Relaxed structures: Pm-3m PbTiO3(100) on Fd-3m MgAl2O4(100)

2 cells of PbTiO3(100) on 1 of MgAl2O4(100), with [01-1] along [011]; the film is strained by +2.6% and +2.6% in the plane and −1.7% along its normal. The learned potential PET-MAD placed the film on the substrate, for up to three pairs of terminations. DFT then relaxed up to 6 Å on each side of the interface, with the rest of the substrate held and the rest of the film rigid, and the same atoms of each slab alone.

The interface (18 Al, 9 Mg, 66 O, 10 Pb and 10 Ti atoms), relaxed in r2SCAN+rVV10:
113
Lattice="5.7005 0 0 0 5.7005 0 0 0 51.2" pbc="T T F"
O 1.285 3.203 6.846
O 4.088 4.568 7.395
Al 5.66 3.941 7.48
Mg 2.751 3.095 8.017
O 5.614 1.124 9.091
Al 4.183 5.614 9.129
O 2.785 1.272 9.196
O 0.094 4.374 9.221
Al 1.347 0.054 9.455
O 2.715 4.439 9.466
Mg 0.008 2.702 10.26
O 4.086 0.012 11.139
O 1.56 0.078 11.258
Al 2.87 1.448 11.283
Al 2.835 4.282 11.304
O 1.573 2.844 11.406
O 4.125 2.849 11.384
Mg 5.639 5.698 12.306
O 2.85 1.578 13.197
O 2.85 4.122 13.197
Al 1.425 2.85 13.305
Al 4.275 2.85 13.305
O 0 1.578 13.414
O 0 4.122 13.414
Mg 2.85 0 14.313
O 1.272 2.85 15.212
O 4.429 2.85 15.212
Al 0 1.425 15.321
Al 0 4.275 15.321
O 1.272 0 15.429
O 4.429 0 15.429
Mg 2.85 2.85 16.328
O 0 1.272 17.228
O 0 4.429 17.228
Al 1.425 0 17.336
Al 4.275 0 17.336
O 2.85 1.272 17.445
O 2.85 4.429 17.445
Mg 0 2.85 18.344
O 1.578 0 19.243
O 4.122 0 19.243
Al 2.85 1.425 19.352
Al 2.85 4.275 19.352
O 1.578 2.85 19.46
O 4.122 2.85 19.46
Mg 5.693 5.647 20.354
O 2.859 1.566 21.262
Al 1.429 2.83 21.345
O 2.853 4.132 21.289
O 5.659 1.561 21.403
Al 4.267 2.87 21.374
O 0.021 4.085 21.493
Mg 2.898 0.023 22.482
Al 5.645 1.321 23.216
O 1.277 2.73 23.18
O 4.456 2.796 23.397
O 4.558 5.587 23.449
Al 0.081 4.215 23.463
O 1.271 0.088 23.633
Mg 2.735 2.851 24.459
O 1.112 3.986 25.265
O 2.894 1.186 25.419
Al 1.503 0.065 25.561
O 5.576 0.51 26.307
Ti 4.032 1.288 26.934
O 4.8 2.965 26.935
Ti 0.948 3.642 27.173
O 2.161 5.184 27.216
O 2.154 2.426 27.486
O 3.977 0.956 28.839
Pb 1.038 0.786 28.992
Pb 3.713 3.882 28.962
O 0.54 4.056 29.002
O 2.238 2.52 30.8
O 2.317 5.383 30.829
Ti 3.803 0.918 30.878
Ti 0.84 3.727 30.907
O 5.102 2.507 30.963
O 5.125 5.369 31.032
Pb 0.86 1.038 32.813
O 3.71 1.038 32.813
O 0.86 3.888 32.813
Pb 3.71 3.888 32.813
Ti 3.71 1.038 34.745
O 2.285 2.463 34.745
O 5.136 2.463 34.745
Ti 0.86 3.888 34.745
O 2.285 5.314 34.745
O 5.136 5.314 34.745
Pb 0.86 1.038 36.677
O 3.71 1.038 36.677
O 0.86 3.888 36.677
Pb 3.71 3.888 36.677
Ti 3.71 1.038 38.61
O 2.285 2.463 38.61
O 5.136 2.463 38.61
Ti 0.86 3.888 38.61
O 2.285 5.314 38.61
O 5.136 5.314 38.61
Pb 1.141 1.05 40.488
O 3.599 1.032 40.537
O 0.749 3.883 40.537
Pb 3.991 3.9 40.488
Ti 3.889 1.038 42.532
O 2.17 2.411 42.5
O 5.02 2.51 42.5
Ti 1.039 3.888 42.532
O 5.02 5.261 42.5
O 2.169 5.36 42.5
Pb 1.328 1.04 44.298
Pb 4.179 3.891 44.298
O 3.572 1.036 44.364
O 0.722 3.887 44.364

The strained slab of Pm-3m PbTiO3(100) alone (30 O, 10 Pb and 10 Ti atoms), relaxed in r2SCAN+rVV10:
50
Lattice="5.7005 0 0 0 5.7005 0 0 0 30.72" pbc="T T F"
O 2.301 2.357 6.687
O 5.12 2.357 6.686
O 2.27 5.207 6.687
O 5.151 5.207 6.687
Ti 3.711 1.197 6.809
Ti 0.861 4.047 6.809
Pb 0.863 1.256 8.448
Pb 3.712 4.106 8.448
O 3.71 0.935 8.603
O 0.859 3.786 8.603
Ti 3.71 1.205 10.594
O 2.295 2.393 10.57
O 5.123 2.393 10.571
Ti 0.86 4.056 10.594
O 2.273 5.243 10.571
O 5.145 5.242 10.57
Pb 0.859 1.04 12.487
O 3.71 1.04 12.487
O 0.859 3.89 12.487
Pb 3.71 3.89 12.487
Ti 3.71 1.04 14.419
O 2.284 2.465 14.419
O 5.135 2.465 14.419
Ti 0.859 3.89 14.419
O 2.284 5.315 14.419
O 5.135 5.315 14.419
Pb 0.859 1.04 16.352
O 3.71 1.04 16.352
O 0.859 3.89 16.352
Pb 3.71 3.89 16.352
Ti 3.71 1.04 18.284
O 2.284 2.465 18.284
O 5.135 2.465 18.284
Ti 0.859 3.89 18.284
O 2.284 5.315 18.284
O 5.135 5.315 18.284
O 3.598 1.034 20.211
Pb 1.14 1.051 20.162
O 0.748 3.884 20.211
Pb 3.99 3.902 20.162
Ti 3.888 1.039 22.207
O 2.169 2.413 22.174
O 5.019 2.511 22.174
Ti 1.038 3.889 22.207
O 5.019 5.263 22.174
O 2.168 5.361 22.174
Pb 1.327 1.042 23.972
O 3.572 1.038 24.038
O 0.722 3.888 24.038
Pb 4.178 3.892 23.972

The interface (18 Al, 9 Mg, 66 O, 10 Pb and 10 Ti atoms), relaxed in r2SCAN+rVV10:
113
Lattice="5.7005 0 0 0 5.7005 0 0 0 51.2" pbc="T T F"
O 1.285 3.203 6.657
O 4.088 4.568 7.206
Al 5.66 3.941 7.291
Mg 2.751 3.095 7.828
O 5.614 1.124 8.902
Al 4.183 5.614 8.94
O 2.785 1.272 9.007
O 0.094 4.374 9.032
Al 1.347 0.054 9.266
O 2.715 4.439 9.277
Mg 0.008 2.702 10.071
O 4.086 0.012 10.95
O 1.56 0.078 11.069
Al 2.87 1.448 11.094
Al 2.835 4.282 11.114
O 1.573 2.844 11.217
O 4.125 2.849 11.194
Mg 5.639 5.698 12.117
O 2.85 1.578 13.008
O 2.85 4.122 13.008
Al 1.425 2.85 13.116
Al 4.275 2.85 13.116
O 0 1.578 13.225
O 0 4.122 13.225
Mg 2.85 0 14.124
O 1.272 2.85 15.023
O 4.429 2.85 15.023
Al 0 1.425 15.132
Al 0 4.275 15.132
O 1.272 0 15.24
O 4.429 0 15.24
Mg 2.85 2.85 16.139
O 0 1.272 17.039
O 0 4.429 17.039
Al 1.425 0 17.147
Al 4.275 0 17.147
O 2.85 1.272 17.255
O 2.85 4.429 17.255
Mg 0 2.85 18.155
O 1.578 0 19.054
O 4.122 0 19.054
Al 2.85 1.425 19.163
Al 2.85 4.275 19.163
O 1.578 2.85 19.271
O 4.122 2.85 19.271
Mg 5.695 5.64 20.159
O 2.858 1.561 21.073
O 2.853 4.137 21.104
O 5.639 1.556 21.201
Al 1.427 2.832 21.154
Al 4.258 2.87 21.189
O 0.003 4.091 21.321
Mg 2.922 0.021 22.314
Al 5.656 1.329 23.003
O 1.281 2.711 22.968
O 4.454 2.786 23.231
Al 0.106 4.198 23.304
O 1.262 0.094 23.408
O 4.562 5.603 23.372
Mg 2.708 2.8 24.312
O 1.121 3.997 25.027
Al 1.479 5.686 25.345
O 2.62 1.26 25.395
O 0.98 0.001 27.072
Pb 3.95 0.597 27.199
O 4.238 2.87 27.232
Pb 0.934 3.163 27.303
O 2.614 1.443 29.004
Ti 1.122 0.265 29.086
Ti 3.972 3.206 29.073
O 2.563 4.351 29.056
O 5.477 1.476 29.177
O 5.463 4.349 29.198
O 1.232 0.065 31.019
Pb 3.946 0.385 31.038
O 3.979 2.874 31.027
Pb 1.112 3.202 31.078
Ti 1.16 0.144 32.954
O 2.585 1.569 32.954
O 5.436 1.569 32.954
Ti 4.01 2.994 32.954
O 2.585 4.419 32.954
O 5.436 4.419 32.954
O 1.16 0.144 34.886
Pb 4.01 0.144 34.886
Pb 1.16 2.994 34.886
O 4.01 2.994 34.886
Ti 1.16 0.144 36.818
O 2.585 1.569 36.818
O 5.436 1.569 36.818
Ti 4.01 2.994 36.818
O 2.585 4.419 36.818
O 5.436 4.419 36.818
O 1.16 0.144 38.75
Pb 4.01 0.144 38.75
Pb 1.16 2.994 38.75
O 4.01 2.994 38.75
Ti 1 0.156 40.64
Ti 3.851 3.006 40.64
O 5.498 1.537 40.652
O 2.665 1.56 40.664
O 2.648 4.387 40.652
O 5.515 4.41 40.664
O 1.24 0.098 42.634
O 4.09 2.948 42.634
Pb 3.848 0.284 42.798
Pb 0.998 3.134 42.798
Ti 1.078 0.25 44.424
Ti 3.928 3.1 44.424
O 2.639 1.523 44.539
O 5.489 4.373 44.539
O 5.51 1.51 44.565
O 2.659 4.36 44.565

The strained slab of Pm-3m PbTiO3(100) alone (30 O, 10 Pb and 10 Ti atoms), relaxed in r2SCAN+rVV10:
50
Lattice="5.7005 0 0 0 5.7005 0 0 0 30.72" pbc="T T F"
Pb 4.469 0.304 6.704
O 1.048 0.42 6.682
O 3.895 2.714 6.682
Pb 1.615 2.825 6.703
O 5.499 4.331 8.444
O 2.65 4.502 8.45
Ti 1.362 0.118 8.514
Ti 4.21 3.017 8.512
O 5.203 1.411 8.627
O 2.353 1.721 8.629
O 1.075 0.108 10.492
O 3.927 3.017 10.494
Pb 4.28 0.167 10.552
Pb 1.43 2.989 10.551
Ti 1.177 0.142 12.426
O 2.603 1.567 12.426
O 5.453 1.567 12.426
Ti 4.028 2.992 12.426
O 2.603 4.418 12.426
O 5.453 4.418 12.426
O 1.177 0.142 14.359
Pb 4.028 0.142 14.359
Pb 1.177 2.992 14.359
O 4.028 2.992 14.359
Ti 1.177 0.142 16.291
O 2.603 1.567 16.291
O 5.453 1.567 16.291
Ti 4.028 2.992 16.291
O 2.603 4.418 16.291
O 5.453 4.418 16.291
O 1.177 0.142 18.223
Pb 4.028 0.142 18.223
Pb 1.177 2.992 18.223
O 4.028 2.992 18.223
Ti 1.018 0.154 20.113
O 5.516 1.536 20.125
O 2.682 1.558 20.137
Ti 3.868 3.004 20.113
O 2.665 4.386 20.125
O 5.532 4.408 20.137
O 1.257 0.096 22.107
O 4.107 2.946 22.107
Pb 3.865 0.282 22.271
Pb 1.015 3.132 22.271
Ti 1.095 0.248 23.897
Ti 3.946 3.099 23.897
O 2.656 1.522 24.012
O 5.527 1.508 24.038
O 2.677 4.359 24.038
O 5.506 4.372 24.012
